Relaxed structures: Im-3m W(110) on P6/mmm MgB2(10-11)

4 cells of W(110) on 2 of MgB2(10-11), with [001] along [1-210]; the film is strained by −1.8% and −2.9% in the plane and +1.9% along its normal. The learned potential PET-MAD placed the film on the substrate, for up to three pairs of terminations. DFT then relaxed up to 6 Å on each side of the interface, with the rest of the substrate held and the rest of the film rigid, and the same atoms of each slab alone.

The interface (B24Mg12W24), relaxed in r2SCAN+rVV10:
60
Lattice="3.0675 0 0 0 8.7744 0 0 0 38.4" pbc="T T F"
B 0.001 2.808 7.128
B 1.535 7.195 7.128
Mg 1.53 0.82 7.258
Mg 3.063 5.207 7.258
B 1.534 3.257 7.468
B 0 7.644 7.468
B 1.534 4.335 9.041
B 0 8.723 9.041
Mg 3.066 2.359 9.481
Mg 1.532 6.746 9.481
B 1.534 0.418 9.723
B 0 4.805 9.723
B 1.534 1.482 11.153
B 0 5.869 11.153
Mg 1.532 3.953 11.519
Mg 3.066 8.34 11.519
B 0 2.023 11.846
B 1.534 6.41 11.846
B 0 3.095 13.256
B 1.534 7.483 13.256
Mg 1.534 1.173 13.575
Mg 0 5.552 13.611
B 0 8.002 13.927
B 1.534 3.633 13.972
B 0 0.31 15.291
B 1.534 4.735 15.474
Mg 0 2.752 15.697
Mg 1.534 7.132 15.689
B 1.534 0.82 15.991
B 0 5.221 16.153
B 1.534 1.777 17.474
Mg 0 0.013 17.563
Mg 1.534 4.205 17.778
B 0 6.325 17.873
B 3.067 2.262 18.233
B 1.534 6.962 18.322
W 1.533 1.243 19.835
W 3.067 7.74 20.039
W 3.067 3.443 20.143
W 1.533 5.574 20.145
W 3.067 1.205 22.274
W 1.533 7.83 22.304
W 1.533 3.388 22.358
W 3.067 5.613 22.379
W 1.533 1.22 24.596
W 3.067 3.41 24.605
W 1.533 5.618 24.616
W 3.067 7.813 24.597
W 0 1.224 26.877
W 1.534 3.417 26.877
W 0 5.611 26.877
W 1.534 7.805 26.877
W 1.537 1.222 29.143
W 0.003 3.416 29.143
W 1.537 5.609 29.143
W 0.003 7.803 29.143
W 0.009 1.221 31.344
W 1.543 3.414 31.344
W 0.009 5.608 31.344
W 1.543 7.801 31.344

The strained slab of Im-3m W(110) alone (W24), relaxed in r2SCAN+rVV10:
24
Lattice="3.0675 0 0 0 8.7744 0 0 0 25.6" pbc="T T F"
W 1.539 1.223 7.162
W 0.005 3.416 7.163
W 1.539 5.61 7.162
W 0.005 7.803 7.162
W 0 1.223 9.384
W 1.534 3.417 9.384
W 0 5.61 9.384
W 1.534 7.804 9.384
W 1.533 1.224 11.665
W 3.066 3.417 11.665
W 1.533 5.611 11.665
W 3.066 7.805 11.665
W 3.065 1.224 13.94
W 1.532 3.418 13.94
W 3.065 5.612 13.94
W 1.532 7.805 13.94
W 1.535 1.222 16.206
W 0.001 3.416 16.206
W 1.535 5.61 16.206
W 0.001 7.803 16.206
W 0.007 1.221 18.407
W 1.541 3.415 18.407
W 0.007 5.608 18.407
W 1.541 7.802 18.407
